Relaxed structures from a DFT study of gaseous Al(NCO)3; name: tris(isocyanato)aluminium

They can include metastable forms and fragments. An ion may have rearranged or come apart. Learned potentials proposed many of the starting structures.

The neutral form of Al(NCO)3 (1 Al, 3 C, 3 N and 3 O atoms, singlet), relaxed in ωB97X-D3(BJ):
10
pbc="F F F"
Al -0.005 -0.007 -0.002
O 3.082 0.3 -2.699
C 2.207 0.21 -1.935
N 1.308 0.118 -1.15
O 0.791 -1.13 3.871
C 0.558 -0.816 2.774
N 0.315 -0.493 1.646
O -3.853 0.853 -1.165
C -2.762 0.608 -0.838
N -1.641 0.357 -0.502

The cation of Al(NCO)3 (1 Al, 3 C, 3 N and 3 O atoms, charge +1, doublet), relaxed in ωB97X-D3(BJ):
10
pbc="F F F"
Al 0.227 -0.432 0.002
O 0.672 3.47 1.225
C 0.654 2.361 0.929
N 0.648 1.18 0.621
O -3.196 1.452 -1.288
C -2.284 0.828 -0.978
N -1.32 0.152 -0.654
O 2.061 -4.048 0.07
C 1.542 -3.022 0.048
N 0.995 -1.941 0.024

The anion of Al(NCO)3 (1 Al, 3 C, 3 N and 3 O atoms, charge -1, doublet), relaxed in ωB97X-D3(BJ):
10
pbc="F F F"
Al -0.1 -0.687 -0.184
O 3.09 0.469 -2.619
C 2.183 0.27 -1.879
N 1.279 0.091 -1.133
O 0.784 -0.946 3.889
C 0.546 -0.736 2.746
N 0.31 -0.505 1.606
O -3.785 1.039 -1.12
C -2.698 0.675 -0.811
N -1.608 0.331 -0.496
